Relaxed surfaces of BO5Mg2CNH2 (Ama2)

Miller indices refer to the conventional cell with roughly a = 8.5 Å, b = 15.0 Å, c = 4.9 Å. A slab's termination, or an adsorbate's site, needn't be the most stable one. Unless it was free, the lattice is the bulk crystal's, which may come from another functional.

A (110) slab (6 B, 6 C, 12 H, 12 Mg, 6 N and 30 O atoms), relaxed in r2SCAN+rVV10:
72
Lattice="4.9217 0 0 0 17.247 0 0 0 25.2665" pbc="T T F"
O 0.234 14.786 7.381
H 2.688 14.898 7.636
C 4.594 15.133 8.401
O 2.962 5.99 8.516
N 3.158 14.816 8.539
Mg 2.561 4.146 8.603
H 0.467 6.132 8.728
O 0.736 3.732 8.753
C 2.309 7.053 8.803
N 0.967 6.993 8.898
H 0.412 7.827 9.027
O 2.911 8.152 9.002
O 0.77 12.397 9.232
Mg 2.572 12.872 9.161
H 2.69 15.478 9.159
B 0.049 2.724 9.329
O 3.582 2.686 9.27
O 0.168 15.725 9.416
B 0.073 11.313 9.595
O 3.598 11.317 9.555
O 0.667 1.698 10.039
Mg 2.554 9.738 10.03
O 0.653 10.142 10.098
Mg 0.048 17.214 10.621
Mg 2.488 1.9 10.673
O 3.151 0.157 11.272
O 3.065 9.408 11.923
Mg 0.022 9.902 11.918
O 2.605 3.206 12.076
H 0.104 3.411 12.23
O 1.073 16.811 12.218
B 2.442 16.794 12.29
N 0.635 4.165 12.633
C 1.983 4.165 12.633
O 0.187 11.681 12.641
H 2.605 11.93 12.587
N 3.133 12.789 12.633
C 4.497 12.789 12.633
O 0.187 13.896 12.626
H 2.605 13.647 12.679
H 0.104 4.919 13.037
O 1.073 8.766 13.049
B 2.442 8.783 12.977
O 2.605 5.124 13.19
Mg 0.022 15.675 13.348
O 3.065 16.169 13.344
O 3.151 8.173 13.994
Mg 2.488 6.43 14.594
Mg 0.048 8.363 14.646
O 0.667 6.632 15.228
O 0.653 15.435 15.169
Mg 2.554 15.839 15.237
B 0.073 14.264 15.671
O 3.598 14.26 15.712
B 0.049 5.606 15.938
O 0.168 9.852 15.85
O 3.582 5.644 15.997
O 0.77 13.18 16.034
H 2.69 10.099 16.108
Mg 2.572 12.705 16.105
H 0.412 0.503 16.24
O 2.911 0.178 16.265
N 0.967 1.337 16.368
C 2.309 1.277 16.464
H 0.467 2.198 16.539
O 0.736 4.598 16.514
Mg 2.561 4.184 16.664
N 3.158 10.761 16.727
O 2.962 2.34 16.751
C 4.594 10.444 16.865
H 2.688 10.679 17.63
O 0.234 10.791 17.885

A (120) slab (4 B, 4 C, 8 H, 8 Mg, 4 N and 20 O atoms), relaxed in r2SCAN+rVV10 with the first 18 atoms held:
48
Lattice="4.9217 0 0 2.4608 11.3243 0 0 0 25.5658" pbc="T T F"
N 3.252 8.153 10.86
C 4.6 8.153 10.86
Mg 4.983 3.418 11.113
O 0.664 1.559 11.186
H 2.72 8.772 11.449
O 5.223 8.956 11.624
O 3.545 0.651 11.979
B 4.917 0.651 11.979
Mg 4.983 10.503 12.719
O 5.223 4.32 12.781
O 3.125 11.079 12.785
H 2.72 4.471 12.985
N 3.252 4.981 13.671
C 4.6 4.981 13.671
H 2.72 5.491 14.357
O 5.223 5.642 14.56
O 5.586 10.207 14.557
Mg 2.522 10.783 14.622
O 5.044 9.63 8.384
H 2.549 9.921 8.539
C 4.466 10.673 8.7
H 0.15 0.249 8.813
N 3.098 10.695 8.887
O 2.615 0.48 8.951
Mg 4.951 5.794 9.111
O 3.127 5.356 9.154
O 1.078 4.337 9.769
B 2.467 4.392 9.813
O 5.252 7.315 10.173
H 2.73 7.54 10.25
Mg 2.516 1.533 10.507
O 3.097 3.411 10.602
O 3.544 9.282 15.311
B 4.915 9.291 15.307
O 0.344 0.642 16.126
O 5.534 8.333 16.109
H 2.768 0.943 16.212
Mg 4.945 6.454 16.231
Mg 2.465 8.168 16.329
C 4.648 1.447 16.879
N 3.303 1.486 16.872
O 3.114 6.494 16.898
H 2.798 2.175 17.409
B 2.451 5.452 17.564
O 5.987 5.516 17.578
O 5.287 2.216 17.687
Mg 4.941 4.018 18.114
O 3.108 4.442 18.157

A (100) slab (8 B, 8 C, 16 H, 16 Mg, 8 N and 40 O atoms), relaxed in r2SCAN+rVV10:
96
Lattice="7.9033 0 0 -3.0649 9.354 0 0 0 31.2711" pbc="T T F"
O 4.481 0.281 7.283
B 1.664 8.5 7.736
O 1.783 7.396 8.366
Mg 4.173 1.773 8.636
O 3.199 3.425 8.556
Mg 2.987 5.327 8.831
O 4.611 6.264 9.15
O 5.991 1.803 9.276
H 5.79 4.316 9.291
O -1.295 7.194 9.404
C 5.342 7.279 9.396
C 6.936 2.609 9.511
N -1.194 3.94 9.469
H 3.75 8.539 9.624
H -0.462 4.592 9.704
N 4.751 8.46 9.657
O 0.208 2.192 9.783
H -2.641 9.325 9.76
Mg 1.902 3.077 9.92
Mg 0.42 7.862 9.903
O 3.441 0.477 10.1
O 1.671 5.016 10.27
B 3.3 1.049 11.356
O 2.797 2.319 11.462
B 1.586 5.701 11.455
O 1.154 7.003 11.454
O 3.643 0.395 12.524
O 1.935 5.113 12.655
Mg 2.145 3.214 13.036
Mg 0.607 7.897 13.075
O 0.519 2.408 13.634
C -0.725 2.675 13.637
N -1.122 3.962 13.563
H 5.811 4.226 13.62
H -0.454 4.715 13.584
O -1.073 7.186 13.622
H 0.823 0.073 13.73
O 6.308 1.754 13.699
O 4.769 6.368 13.651
C -2.33 7.356 13.666
N 5.075 8.607 13.733
H 4.082 8.771 13.742
Mg 4.466 1.387 14.004
Mg 2.932 6.017 14.069
O 3.503 3.033 14.424
O 1.98 7.664 14.44
O 4.359 0.257 15.593
B 3.293 3.643 15.642
B 1.76 8.32 15.629
O 2.826 4.934 15.678
O 3.512 2.987 16.831
O 1.971 7.71 16.847
Mg 4.465 1.34 17.202
Mg 2.934 6.064 17.267
N 6.608 3.93 17.538
H 5.615 4.094 17.529
H -0.709 4.75 17.542
O 6.302 1.691 17.62
O 0.46 2.509 17.649
C -0.798 2.679 17.605
O 4.776 6.431 17.572
O -1.013 7.085 17.637
C -2.257 7.352 17.634
H 1.079 0.038 17.687
N -2.654 8.639 17.708
H 4.278 8.903 17.651
Mg 2.139 3.22 18.197
Mg 0.612 7.891 18.235
O 3.467 0.436 18.616
O 2.111 5.072 18.747
B 3.119 1.024 19.816
O 2.686 2.326 19.817
O 1.264 6.996 19.809
B 1.767 5.726 19.915
O 3.204 0.339 21.002
O 1.909 5.154 21.171
Mg 1.953 3.185 21.368
Mg 0.37 7.754 21.351
H -1.108 4.648 21.511
O -1.324 6.869 21.488
N 6.283 3.783 21.614
H 5.282 3.862 21.647
H -1.994 9.269 21.567
C 5.403 7.286 21.76
N -2.727 8.617 21.802
O 0.238 2.517 21.867
C 6.874 2.602 21.875
O 4.459 6.48 21.995
H 4.258 8.993 21.98
O 6.143 1.587 22.121
Mg 4.52 0.65 22.44
Mg 2.64 6.45 22.635
O 1.666 8.102 22.715
O 3.315 2.719 22.905
B 3.197 3.823 23.535
O 2.948 4.958 23.988
